Relaxed point defects in Er2Pd2O7 (Fd-3m)

Each is one defect in a periodic cell, named by the atoms that it adds and removes. Nearby atoms may have rearranged, and its site needn't be the most stable one. Unless it was free, the lattice is the bulk crystal's, which may come from another functional.

One O vacancy (Er16O55Pd16, charge +2), loosely relaxed in r2SCAN:
87
Lattice="0 10.0699 0 -10.0699 0 0 0 0 10.0699" pbc="T T T"
Er -10.058 0.002 0
Pd -2.507 2.513 0
Er -2.479 7.535 0.021
Pd -7.55 7.575 0.014
O -1.252 3.777 0.886
O -6.31 8.911 0.924
O -8.829 4.138 1.243
O -8.716 1.259 1.258
O -1.583 1.258 1.258
O -3.766 3.442 1.267
O -6.631 6.293 1.258
O -3.772 6.293 1.257
O -0.9 6.292 1.259
O -8.827 8.452 1.274
O -3.768 9.144 1.25
O -6.308 3.674 1.591
O -1.25 8.807 1.626
Pd -2.507 0 2.514
Er -10.059 2.513 2.514
Pd -7.548 5.008 2.501
Er -2.481 5.05 2.494
Er -5.028 7.549 2.522
Pd -0.007 7.528 2.529
Pd -4.999 2.563 2.565
Er -7.725 9.954 2.631
O -3.768 1.265 3.441
O -8.795 6.272 3.411
O -6.31 1.586 3.672
O -1.25 0.885 3.776
O -8.463 3.754 3.755
O -4.105 3.789 3.787
O -1.259 3.762 3.763
O -6.295 5.916 3.768
O -1.258 6.627 3.783
O -9.192 8.76 3.825
O -6.305 8.799 3.785
O -3.427 8.811 3.77
O -8.828 1.243 4.136
O -3.776 6.29 4.125
Pd -7.548 2.502 5.009
Er -2.481 2.492 5.049
Pd -5.04 5.028 5.029
Er 0 5.03 5.029
Pd -2.519 7.549 5.036
Er -5.028 10.062 5.035
Er -7.539 7.532 5.053
Pd -0.007 10.057 5.057
O -6.296 3.768 5.92
O -1.256 8.8 5.953
O -6.63 1.259 6.293
O -3.773 1.258 6.292
O -0.9 1.256 6.293
O -8.793 3.414 6.274
O -3.777 4.126 6.291
O -8.811 6.293 6.293
O -5.907 6.291 6.293
O -1.61 6.293 6.293
O -3.774 8.463 6.295
O -8.796 9.177 6.314
O -1.259 3.782 6.629
O -6.297 8.815 6.666
Er -2.48 0.021 7.534
Pd -0.006 2.528 7.527
Pd -2.518 5.036 7.549
Er -7.54 5.053 7.533
Pd -7.548 0.015 7.576
Er -5.028 2.521 7.55
Pd -5.039 7.554 7.555
Er 0 7.555 7.554
O -8.826 1.275 8.45
O -3.776 6.294 8.46
O -1.251 1.626 8.806
O -9.192 3.826 8.759
O -6.305 3.784 8.8
O -3.426 3.77 8.813
O -1.257 5.952 8.8
O -6.298 6.663 8.815
O -8.463 8.828 8.828
O -4.103 8.796 8.793
O -1.258 8.821 8.82
O -6.307 0.92 8.909
O -3.766 1.248 9.144
O -8.794 6.311 9.174
Er -7.726 2.633 9.956
Pd -4.998 10.018 10.021
Er -5.027 5.035 10.063
Pd -0.007 5.057 10.057

One Er vacancy (Er15O56Pd16, charge -3), loosely relaxed in r2SCAN:
87
Lattice="0 10.0699 0 -10.0699 0 0 0 0 10.0699" pbc="T T T"
Er -2.427 7.642 0.05
O -1.279 3.799 0.894
O -6.269 8.79 0.895
O -5.937 1.253 1.249
O -8.817 4.132 1.249
O -8.732 1.338 1.331
O -1.71 1.349 1.345
O -3.791 3.446 1.269
O -6.624 6.277 1.269
O -3.77 6.3 1.258
O -0.893 6.272 1.279
O -8.719 8.358 1.345
O -3.798 9.177 1.279
O -6.299 3.77 1.593
O -1.346 8.723 1.712
Er -0.048 2.43 2.424
Er -7.64 10.02 2.424
Pd -2.535 0.001 2.534
Pd -5.053 2.518 2.514
Pd -7.552 5.016 2.514
Er -2.513 5.036 2.513
Pd -10.069 7.534 2.534
Er -5.034 7.556 2.513
O -3.792 1.271 3.438
O -8.798 6.278 3.438
O -1.278 0.896 3.795
O -6.301 1.592 3.764
O -8.477 3.769 3.764
O -4.136 3.777 3.775
O -1.259 3.772 3.77
O -6.291 5.933 3.774
O -1.271 6.628 3.792
O -9.174 8.791 3.795
O -6.297 8.81 3.77
O -3.442 8.799 3.792
O -8.816 1.254 4.124
O -3.775 6.294 4.133
Pd -10.068 0.001 5.032
Er -5.033 0.001 5.032
Pd -7.551 2.518 5.012
Er -2.513 2.515 5.032
Er -10.068 5.036 5.032
Pd -5.033 5.037 5.033
Er -7.554 7.556 5.033
Pd -2.515 7.555 5.054
O -6.291 3.778 5.933
O -1.25 8.819 5.941
O -6.625 1.273 6.273
O -3.77 1.263 6.295
O -0.892 1.281 6.269
O -8.796 3.445 6.273
O -3.775 4.138 6.29
O -8.807 6.299 6.296
O -5.931 6.295 6.29
O -1.589 6.304 6.301
O -3.765 8.481 6.301
O -8.789 9.176 6.27
O -1.268 3.795 6.627
O -6.274 8.801 6.627
Pd -7.531 0.001 7.531
Pd -10.068 2.538 7.53
Er -2.427 0.053 7.64
Er -5.033 2.516 7.553
Er -7.553 5.037 7.553
Pd -2.515 5.056 7.551
Er -10.017 7.642 7.64
Pd -5.014 7.555 7.55
O -8.721 1.348 8.351
O -3.767 6.302 8.471
O -1.346 1.714 8.72
O -8.356 8.723 8.721
O -1.335 8.735 8.733
O -6.269 0.895 8.786
O -9.174 3.8 8.786
O -6.297 3.772 8.807
O -3.443 3.795 8.796
O -1.25 5.94 8.816
O -6.275 6.627 8.796
O -4.129 8.819 8.815
O -3.797 1.282 9.171
O -8.787 6.273 9.171
Er -7.64 2.429 10.015
Pd -5.033 0.001 10.067
Pd -2.535 2.538 10.067
Pd -10.068 5.036 10.067
Er -5.033 5.036 10.067
Pd -7.531 7.535 10.068

One Er vacancy (Er15O56Pd16, charge -2, atomic moments summing to 0.9 μB), relaxed in r2SCAN:
87
Lattice="0 10.0699 0 -10.0699 0 0 0 0 10.0699" pbc="T T T"
Er -2.438 7.631 0.037
O -1.277 3.799 0.892
O -6.269 8.792 0.892
O -5.942 1.254 1.248
O -8.816 4.127 1.248
O -8.761 1.308 1.3
O -3.791 3.439 1.264
O -6.63 6.277 1.264
O -3.77 6.299 1.257
O -0.89 6.272 1.277
O -3.798 9.18 1.277
O -1.74 1.38 1.376
O -8.689 8.328 1.377
O -6.3 3.769 1.596
O -1.376 8.694 1.744
Er -0.035 2.443 2.438
Er -7.627 10.034 2.437
Pd -2.534 0.002 2.534
Pd -5.054 2.517 2.513
Pd -7.552 5.015 2.514
Er -2.516 5.035 2.514
Pd 0.001 7.535 2.534
Er -5.034 7.554 2.515
O -3.792 1.267 3.431
O -8.803 6.278 3.431
O -1.276 0.893 3.796
O -6.303 1.595 3.764
O -8.475 3.767 3.765
O -4.136 3.776 3.774
O -1.259 3.774 3.771
O -6.293 5.933 3.773
O -1.266 6.634 3.791
O -9.177 8.793 3.796
O -6.296 8.811 3.771
O -3.436 8.804 3.79
O -8.816 1.253 4.118
O -3.774 6.295 4.134
Pd -10.067 0.002 5.033
Er -5.034 0.001 5.032
Pd -7.554 2.516 5.013
Er -2.515 2.517 5.033
Er -10.068 5.036 5.033
Pd -5.034 5.036 5.032
Er -7.552 7.555 5.033
Pd -2.514 7.556 5.054
O -6.293 3.776 5.932
O -1.25 8.819 5.946
O -6.63 1.268 6.274
O -3.772 1.262 6.294
O -0.891 1.279 6.269
O -8.801 3.439 6.275
O -3.774 4.139 6.292
O -8.808 6.299 6.294
O -5.93 6.296 6.292
O -1.591 6.305 6.301
O -3.765 8.479 6.301
O -8.79 9.179 6.269
O -1.264 3.794 6.635
O -6.275 8.806 6.634
Pd -7.532 0.002 7.53
Pd -10.068 2.536 7.53
Er -2.439 0.039 7.627
Er -5.033 2.519 7.552
Er -7.551 5.037 7.552
Pd -2.514 5.056 7.552
Er -10.03 7.631 7.628
Pd -5.013 7.555 7.552
O -8.691 1.378 8.32
O -3.767 6.302 8.468
O -1.377 1.744 8.688
O -8.325 8.693 8.689
O -6.269 0.892 8.787
O -9.178 3.8 8.788
O -6.297 3.773 8.807
O -3.437 3.795 8.801
O -1.251 5.946 8.816
O -6.275 6.633 8.801
O -4.123 8.819 8.816
O -1.304 8.765 8.763
O -3.797 1.28 9.173
O -8.789 6.273 9.174
Er -7.628 2.441 10.026
Pd -5.033 0.001 10.067
Pd -2.534 2.537 10.067
Pd -10.068 5.036 10.067
Er -5.033 5.036 10.067
Pd -7.531 7.535 10.068

One Pd vacancy (Er16O56Pd15, charge -4), loosely relaxed in r2SCAN:
87
Lattice="0 10.0699 0 -10.0699 0 0 0 0 10.0699" pbc="T T T"
Er -7.539 2.529 0.009
Pd -2.515 2.513 -0.001
Pd 0 5.033 -0.001
Pd -7.555 7.553 0
Er 0 10.068 -0.001
O -1.264 3.774 0.907
O -6.294 8.804 0.907
O -5.989 1.246 1.249
O -3.787 3.419 1.221
O -6.65 6.28 1.222
O -3.782 6.286 1.234
O -8.817 1.251 1.253
O -1.595 1.258 1.258
O -8.821 4.079 1.25
O -0.905 6.292 1.262
O -8.81 8.473 1.259
O -3.776 9.163 1.262
O -6.274 3.793 1.623
O -1.258 8.81 1.596
Er -7.539 0.008 2.53
Er -10.06 2.529 2.531
Pd -4.998 2.512 2.513
Pd -7.555 5.069 2.515
Pd 0 7.553 2.514
Pd -2.514 10.068 2.514
Er -2.634 5.032 2.633
Er -5.035 7.433 2.635
O -3.788 1.22 3.416
O -8.848 6.279 3.416
O -4.043 3.715 3.715
O -6.353 6.025 3.717
O -1.263 0.902 3.775
O -6.275 1.619 3.795
O -8.45 3.793 3.796
O -1.235 3.78 3.782
O -1.222 6.648 3.787
O -9.165 8.804 3.775
O -6.288 8.834 3.782
O -3.421 8.845 3.787
O -3.716 6.351 4.043
O -8.82 1.248 4.082
Er -2.635 2.633 5.033
Er 0 5.033 5.035
Er -7.436 7.434 5.034
Pd -2.515 7.553 4.997
Er -5.035 10.068 5.035
Pd 0.001 10.068 5.035
Pd -7.555 2.512 5.072
O -6.352 3.713 6.026
O -1.25 8.818 5.986
O -6.649 1.22 6.281
O -3.782 1.233 6.287
O -0.905 1.261 6.293
O -8.846 3.42 6.281
O -8.835 6.286 6.287
O -1.619 6.273 6.273
O -3.794 8.448 6.274
O -8.806 9.163 6.294
O -3.717 4.041 6.352
O -6.028 6.351 6.352
O -1.222 3.787 6.653
O -6.28 8.846 6.652
Er -5.033 2.632 7.436
Er -7.435 5.033 7.433
Er -0.009 7.537 7.539
Er -2.53 10.058 7.537
Pd -10.068 2.512 7.553
Pd -2.515 4.997 7.553
Pd -5.072 7.552 7.553
Pd -7.555 10.068 7.554
O -3.796 6.272 8.445
O -8.811 1.256 8.473
O -6.294 0.902 8.806
O -1.259 1.593 8.81
O -9.165 3.774 8.806
O -6.288 3.78 8.834
O -3.42 3.786 8.846
O -1.249 5.986 8.819
O -6.283 6.648 8.846
O -8.474 8.809 8.811
O -4.081 8.819 8.818
O -1.253 8.815 8.815
O -3.776 1.262 9.161
O -8.807 6.293 9.162
Er -5.035 5.034 10.069
Er -2.53 7.537 10.058
Pd -5.035 10.067 10.068

One Pd vacancy (Er16O56Pd15, charge -3, atomic moments summing to 0.9 μB), relaxed in r2SCAN:
87
Lattice="0 10.0699 0 -10.0699 0 0 0 0 10.0699" pbc="T T T"
Er -7.541 2.527 0.006
Pd 0.001 5.033 -0.001
Pd -7.557 7.555 0
Er 0.001 10.067 -0.001
O -1.26 3.771 0.907
O -6.296 8.807 0.907
O -3.786 3.418 1.221
O -6.649 6.282 1.223
O -3.781 6.287 1.238
O -8.814 1.254 1.255
O -5.976 1.25 1.253
O -1.595 1.256 1.258
O -8.816 4.093 1.255
O -0.906 6.292 1.26
O -8.811 8.472 1.26
O -3.775 9.161 1.26
O -6.273 3.795 1.625
O -1.259 8.808 1.596
Er -7.541 0.008 2.527
Er -10.06 2.527 2.528
Pd -4.997 2.517 2.515
Pd -7.548 5.069 2.518
Pd -0.001 7.553 2.514
Pd -2.514 10.066 2.513
Er -2.607 5.018 2.6
Er -5.049 7.462 2.601
O -3.787 1.221 3.417
O -8.844 6.281 3.418
O -4.027 3.713 3.714
O -6.353 6.04 3.718
O -1.258 0.902 3.772
O -6.274 1.624 3.792
O -8.443 3.794 3.794
O -1.232 3.778 3.781
O -1.23 6.643 3.784
O -9.164 8.809 3.772
O -6.291 8.835 3.781
O -3.425 8.837 3.784
O -3.717 6.351 4.023
O -8.812 1.256 4.103
Er -2.611 2.609 5.034
Er 0 5.033 5.035
Er -7.46 7.459 5.036
Pd -2.526 7.542 5.004
Er -5.035 10.068 5.034
Pd 0 10.067 5.034
Pd -7.545 2.522 5.065
O -6.353 3.715 6.044
O -1.258 8.809 5.965
O -6.645 1.228 6.284
O -3.779 1.231 6.288
O -0.905 1.256 6.296
O -8.839 3.423 6.284
O -8.836 6.289 6.288
O -1.625 6.271 6.275
O -3.796 8.441 6.276
O -8.811 9.162 6.297
O -3.717 4.028 6.351
O -6.044 6.353 6.354
O -1.224 3.785 6.652
O -6.283 8.844 6.651
Er -5.021 2.607 7.467
Er -7.462 5.046 7.466
Er -0.01 7.538 7.542
Er -2.529 10.058 7.541
Pd -7.555 0 7.555
Pd -10.068 2.512 7.554
Pd -2.521 4.997 7.551
Pd -5.072 7.548 7.552
O -3.797 6.271 8.443
O -8.811 1.257 8.472
O -6.294 0.904 8.808
O -1.258 1.593 8.809
O -9.163 3.773 8.809
O -6.289 3.78 8.83
O -3.42 3.784 8.845
O -1.253 5.973 8.814
O -6.285 6.648 8.846
O -8.474 8.809 8.81
O -4.094 8.814 8.814
O -1.255 8.813 8.812
O -3.773 1.258 9.161
O -8.809 6.295 9.161
Pd -2.512 2.51 10.069
Er -5.035 5.033 10.068
Er -2.528 7.539 10.06
Pd -5.035 10.067 10.068

One interstitial Er atom (Er17O56Pd16, charge +3), loosely relaxed in r2SCAN:
89
Lattice="0 10.0699 0 -10.0699 0 0 0 0 10.0699" pbc="T T T"
Pd -2.528 2.55 0.01
Pd -7.521 7.539 0.012
O -1.237 3.8 0.863
O -6.269 8.831 0.863
O -0.825 6.402 1.147
O -3.667 9.246 1.147
O -5.942 1.192 1.254
O -8.804 1.265 1.267
O -1.598 1.302 1.257
O -3.841 3.465 1.324
O -8.877 4.127 1.254
O -6.603 6.227 1.323
O -3.773 6.297 1.254
O -8.767 8.472 1.258
O -1.201 8.867 1.591
O -6.453 3.616 1.741
Er -2.113 5.165 2.383
Er -4.903 7.958 2.383
Pd -2.462 0.031 2.5
Er -0.012 2.47 2.536
Er -5.029 5.04 2.514
Pd -10.038 7.604 2.499
Er -7.599 10.056 2.536
Pd -5.077 2.352 2.562
Pd -7.717 4.992 2.561
O -3.768 1.192 3.428
O -8.877 6.3 3.428
O -1.239 6.686 3.748
O -3.383 8.83 3.749
O -1.257 0.911 3.792
O -6.33 1.509 3.812
O -8.559 3.739 3.812
O -1.281 3.793 3.757
O -9.158 8.811 3.791
O -6.276 8.789 3.758
O -4.254 3.616 3.936
O -6.454 5.815 3.935
O -3.842 6.228 4.088
O -8.822 1.248 4.153
Er -2.507 2.508 5.043
Pd -2.53 7.54 5.001
Er -7.561 7.562 5.042
Pd -0.009 10.059 5.045
Pd -7.574 2.494 5.06
Er -0.013 5.016 5.082
Er -5.053 10.057 5.082
Pd -5.079 4.991 5.198
O -1.279 8.789 5.914
O -6.329 3.74 6.047
O -1.598 6.295 6.249
O -3.774 8.472 6.25
O -6.665 1.248 6.307
O -0.905 1.247 6.304
O -3.784 1.266 6.288
O -8.821 3.404 6.306
O -8.803 6.285 6.287
O -8.822 9.163 6.305
O -3.77 4.127 6.358
O -5.943 6.3 6.357
O -1.258 3.758 6.637
O -6.311 8.812 6.637
Er -2.499 0.023 7.528
Pd -2.461 5.049 7.519
Er -10.045 7.569 7.528
Pd -5.02 7.607 7.518
Er -5.053 2.47 7.567
Pd -0.008 2.506 7.56
Er -7.599 5.016 7.566
Pd -7.564 10.061 7.56
O -3.666 6.403 8.371
O -8.821 1.248 8.461
O -6.311 0.912 8.809
O -1.28 1.635 8.829
O -9.157 3.758 8.809
O -6.276 3.793 8.834
O -3.383 3.801 8.789
O -1.2 5.955 8.752
O -6.269 6.687 8.788
O -8.433 8.789 8.83
O -1.228 8.841 8.779
O -4.114 8.87 8.752
O -3.775 1.302 9.153
O -8.768 6.294 9.152
Er -4.903 5.168 9.662
Pd -5.02 0.032 10.015
Pd -10.037 5.05 10.015
Er -2.451 7.618 10
Er -10.045 0.024 10.051
Er -7.56 2.51 10.061

One interstitial Er atom (Er17O56Pd16, charge +2, atomic moments summing to 1 μB), loosely relaxed in r2SCAN:
89
Lattice="0 10.0699 0 -10.0699 0 0 0 0 10.0699" pbc="T T T"
Pd -2.529 2.551 0.01
Pd -7.518 7.54 0.01
O -1.239 3.8 0.864
O -6.269 8.829 0.864
O -0.828 6.399 1.149
O -3.67 9.241 1.149
O -5.953 1.19 1.244
O -8.879 4.115 1.244
O -8.807 1.262 1.268
O -1.596 1.304 1.259
O -3.835 3.478 1.316
O -6.592 6.233 1.315
O -3.773 6.297 1.258
O -8.765 8.473 1.259
O -1.204 8.865 1.584
O -6.455 3.614 1.738
Er -2.12 5.164 2.382
Er -4.905 7.95 2.383
Pd -2.463 0.03 2.501
Er -0.008 2.474 2.538
Er -5.037 5.032 2.525
Pd -10.039 7.605 2.501
Er -7.595 10.06 2.537
Pd -5.072 2.351 2.555
Pd -7.718 4.996 2.556
O -3.763 1.192 3.431
O -8.876 6.306 3.432
O -1.241 6.682 3.748
O -3.387 8.829 3.748
O -1.257 0.915 3.792
O -6.329 1.504 3.813
O -8.563 3.74 3.813
O -1.282 3.795 3.757
O -9.153 8.812 3.792
O -6.275 8.788 3.757
O -4.248 3.614 3.938
O -6.455 5.821 3.938
O -3.838 6.232 4.084
O -8.822 1.247 4.152
Er -2.513 2.511 5.042
Pd -2.53 7.54 5.001
Er -7.558 7.556 5.043
Pd -0.009 10.06 5.045
Pd -7.573 2.496 5.06
Er -0.009 5.014 5.079
Er -5.055 10.06 5.079
Pd -5.073 4.996 5.201
O -1.279 8.789 5.918
O -6.326 3.742 6.049
O -1.595 6.292 6.247
O -3.777 8.474 6.248
O -6.66 1.246 6.309
O -0.911 1.249 6.303
O -3.784 1.261 6.29
O -8.823 3.411 6.309
O -8.807 6.285 6.289
O -8.82 9.159 6.303
O -3.759 4.112 6.36
O -5.956 6.311 6.359
O -1.256 3.758 6.636
O -6.311 8.814 6.636
Er -2.501 0.022 7.529
Pd -2.461 5.047 7.52
Er -10.047 7.568 7.529
Pd -5.022 7.608 7.52
Er -5.052 2.473 7.564
Pd -0.008 2.507 7.561
Er -7.595 5.018 7.563
Pd -7.562 10.06 7.562
O -3.671 6.399 8.373
O -8.82 1.249 8.463
O -6.311 0.917 8.807
O -1.28 1.629 8.83
O -9.152 3.757 8.807
O -6.275 3.795 8.835
O -3.386 3.802 8.791
O -1.204 5.969 8.755
O -6.268 6.683 8.79
O -8.44 8.788 8.83
O -1.226 8.843 8.779
O -4.1 8.865 8.755
O -3.778 1.302 9.153
O -8.766 6.292 9.152
Er -4.903 5.168 9.67
Pd -5.023 0.029 10.012
Pd -10.039 5.047 10.012
Er -2.452 7.617 10
Er -10.045 0.023 10.052
Er -7.559 2.509 10.065

One interstitial Pd atom (Er16O56Pd17, charge +4), loosely relaxed in r2SCAN:
89
Lattice="0 10.0699 0 -10.0699 0 0 0 0 10.0699" pbc="T T T"
Pd -2.502 2.56 0.032
O -6.321 8.866 0.847
O -1.143 3.766 0.869
O -0.78 6.422 1.126
O -8.816 1.278 1.24
O -5.953 1.264 1.202
O -8.745 4.164 1.22
O -6.638 6.324 1.234
O -8.803 8.507 1.222
O -3.748 9.192 1.18
O -1.607 1.269 1.269
O -3.808 6.268 1.287
O -3.61 3.406 1.639
O -1.241 8.83 1.602
O -6.122 3.842 1.712
Er -2.004 5.168 2.382
Er -5.079 7.815 2.353
Er -10.067 2.467 2.539
Pd -7.568 5.057 2.497
Pd -10.008 7.61 2.491
Pd -2.516 10.048 2.5
Er -7.619 10.065 2.504
Pd -5.086 2.305 2.588
Pd -4.657 4.919 2.639
O -8.749 6.331 3.39
O -3.824 1.121 3.462
O -6.123 5.845 3.716
O -3.425 8.713 3.7
O -1.295 0.894 3.777
O -6.396 1.496 3.772
O -8.469 3.79 3.76
O -1.252 3.772 3.779
O -1.145 6.68 3.782
O -9.169 8.844 3.776
O -6.322 8.798 3.753
O -4.451 3.508 4.044
O -8.858 1.272 4.151
O -3.604 5.908 4.154
Pd -0.04 -0.001 5.029
Pd -7.592 2.51 5.043
Pd -2.504 7.517 4.99
Er -2.48 2.484 5.067
Er -10.066 5.013 5.084
Er -7.614 7.654 5.078
Er -5.066 10.033 5.071
Pd -5.088 4.963 5.25
O -1.312 8.797 5.904
O -6.396 3.778 6.061
O -3.787 8.442 6.228
O -0.942 1.242 6.308
O -6.68 1.26 6.292
O -3.809 1.264 6.288
O -8.857 3.404 6.281
O -8.814 6.31 6.275
O -5.954 6.345 6.294
O -1.607 6.283 6.282
O -8.851 9.176 6.292
O -3.824 4.089 6.431
O -6.323 8.827 6.639
O -1.295 3.772 6.654
Pd -7.587 0.005 7.544
Er -2.557 0.011 7.538
Pd -5.038 7.596 7.517
Er -0.019 7.56 7.535
Er -5.066 2.479 7.588
Pd -0.041 2.521 7.55
Er -7.616 5.049 7.561
Pd -2.515 5.049 7.573
O -8.851 1.259 8.445
O -3.749 6.368 8.432
O -6.323 0.91 8.79
O -1.312 1.644 8.822
O -9.168 3.772 8.777
O -6.32 3.797 8.826
O -1.238 5.944 8.788
O -6.317 6.701 8.762
O -8.49 8.822 8.794
O -1.283 8.83 8.789
O -4.14 8.857 8.764
O -3.422 3.851 8.91
O -8.802 6.328 9.118
O -3.787 1.323 9.18
Er -5.077 5.19 9.814
Pd -5.039 0.036 10.022
Er -7.614 2.471 9.964
Pd -10.006 5.057 10.01
Pd -7.572 7.584 10.038
Er -2.499 7.604 10.013
Er -0.02 0.015 10.059

One interstitial Pd atom (Er16O56Pd17, charge +3, atomic moments summing to 0.9 μB), loosely relaxed in r2SCAN:
89
Lattice="0 10.0699 0 -10.0699 0 0 0 0 10.0699" pbc="T T T"
Pd -2.503 2.54 0.027
O -1.157 3.764 0.869
O -6.313 8.849 0.86
O -0.778 6.431 1.116
O -5.962 1.24 1.213
O -8.815 1.274 1.244
O -8.766 4.157 1.231
O -6.638 6.314 1.247
O -8.799 8.503 1.231
O -3.751 9.186 1.194
O -1.604 1.262 1.266
O -3.786 6.292 1.265
O -3.67 3.349 1.515
O -1.24 8.836 1.601
O -6.199 3.8 1.68
Er -1.996 5.176 2.364
Er -5.075 7.789 2.383
Er -10.066 2.466 2.536
Pd -7.564 5.043 2.513
Pd -10.014 7.611 2.496
Er -7.615 10.067 2.516
Pd -2.516 10.052 2.507
Pd -5.102 2.328 2.565
Pd -4.57 4.956 2.61
O -8.775 6.319 3.396
O -3.824 1.146 3.454
O -3.43 8.729 3.716
O -1.293 0.898 3.781
O -6.387 1.51 3.78
O -8.479 3.783 3.767
O -1.262 3.779 3.77
O -6.219 5.882 3.773
O -1.165 6.677 3.779
O -9.166 8.834 3.784
O -6.318 8.808 3.759
O -4.442 3.557 3.997
O -8.853 1.27 4.142
O -3.671 6.024 4.205
Pd -0.03 0.001 5.034
Pd -7.59 2.51 5.043
Pd -2.507 7.523 5.008
Er -2.498 2.494 5.056
Er -10.069 5.016 5.083
Er -7.59 7.607 5.054
Er -5.06 10.039 5.068
Pd -5.11 4.985 5.229
O -1.298 8.808 5.916
O -6.389 3.769 6.05
O -3.783 8.445 6.246
O -6.672 1.259 6.294
O -3.801 1.264 6.289
O -0.935 1.254 6.295
O -8.853 3.415 6.282
O -8.815 6.305 6.278
O -5.965 6.336 6.322
O -1.605 6.286 6.288
O -8.834 9.174 6.287
O -3.826 4.098 6.404
O -1.295 3.767 6.648
O -6.317 8.821 6.639
Pd -7.576 0.004 7.546
Er -2.536 0.015 7.535
Pd -0.03 2.516 7.546
Pd -5.037 7.592 7.531
Er -0.009 7.568 7.53
Er -5.059 2.484 7.584
Er -7.614 5.037 7.559
Pd -2.516 5.042 7.568
O -8.832 1.265 8.448
O -3.75 6.355 8.439
O -6.315 0.911 8.797
O -1.297 1.629 8.808
O -9.165 3.764 8.785
O -6.316 3.793 8.816
O -1.237 5.942 8.783
O -6.308 6.688 8.781
O -8.483 8.82 8.798
O -1.271 8.83 8.788
O -4.129 8.855 8.767
O -3.428 3.832 8.892
O -8.798 6.322 9.121
O -3.782 1.305 9.178
Er -5.071 5.161 9.842
Pd -5.038 0.024 10.028
Er -7.59 2.496 10.01
Pd -10.009 5.052 10.008
Pd -7.565 7.576 10.048
Er -2.501 7.609 10.01
Er -0.009 0.021 10.05

O in place of one Er atom (Er15O57Pd16, charge +1, atomic moments summing to 1.8 μB), loosely relaxed in r2SCAN:
88
Lattice="0 10.0699 0 -10.0699 0 0 0 0 10.0699" pbc="T T T"
Pd -5.05 0.001 0.003
Pd -2.535 2.531 0.001
Pd -10.064 5.02 0.001
Pd -7.535 7.532 0
Er -2.45 7.619 0.012
O -9.754 0.262 0.327
O -1.272 3.786 0.901
O -6.277 8.788 0.903
O -8.985 1.069 1.077
O -3.786 3.403 1.243
O -6.024 1.249 1.255
O -8.812 4.046 1.251
O -6.642 6.271 1.254
O -3.767 6.298 1.251
O -0.887 6.27 1.274
O -3.801 9.178 1.276
O -1.747 1.387 1.384
O -8.7 8.344 1.368
O -6.3 3.763 1.596
O -1.352 8.723 1.754
Pd -2.538 0.003 2.529
Pd -5.063 2.499 2.5
Er -0.076 2.532 2.537
Pd -7.561 5.004 2.504
Er -2.527 5.058 2.519
Pd -10.066 7.537 2.531
Er -5.024 7.531 2.515
Er -7.541 9.975 2.526
O -3.804 1.247 3.419
O -8.813 6.273 3.415
O -1.277 0.903 3.786
O -6.307 1.601 3.761
O -8.48 3.764 3.766
O -4.144 3.766 3.752
O -1.263 3.772 3.77
O -6.307 5.925 3.762
O -1.266 6.634 3.787
O -9.17 8.793 3.79
O -6.298 8.802 3.771
O -3.43 8.805 3.782
O -8.813 1.251 4.04
O -3.778 6.292 4.138
Pd -10.068 0.005 5.017
Pd -7.567 2.502 5.003
Er -2.54 2.52 5.04
Pd -5.044 5.025 5.024
Er -0.019 5.066 5.048
Er -7.554 7.534 5.047
Pd -2.511 7.558 5.046
Er -5.022 10.052 5.05
O -6.314 3.765 5.926
O -1.246 8.823 5.938
O -6.647 1.251 6.267
O -3.773 1.255 6.293
O -0.894 1.274 6.272
O -8.821 3.405 6.28
O -3.779 4.143 6.292
O -8.816 6.297 6.299
O -5.928 6.293 6.289
O -1.603 6.312 6.308
O -3.766 8.471 6.303
O -8.797 9.179 6.266
O -1.263 3.793 6.634
O -6.285 8.806 6.644
Pd -7.542 0.001 7.532
Pd -10.068 2.536 7.528
Er -5.027 2.518 7.529
Er -7.546 5.059 7.54
Pd -2.51 5.053 7.556
Er -10.054 7.621 7.619
Pd -5.022 7.557 7.558
Er -2.485 10.039 7.583
O -8.695 1.372 8.324
O -3.76 6.309 8.459
O -1.38 1.804 8.694
O -8.313 8.707 8.696
O -6.281 0.898 8.792
O -9.166 3.788 8.791
O -6.298 3.77 8.806
O -3.433 3.79 8.805
O -1.243 5.945 8.822
O -6.28 6.628 8.803
O -4.134 8.82 8.825
O -1.289 8.798 8.781
O -3.796 1.271 9.174
O -8.791 6.269 9.176
Er -7.533 2.529 9.987
Er -5.018 5.062 10.049
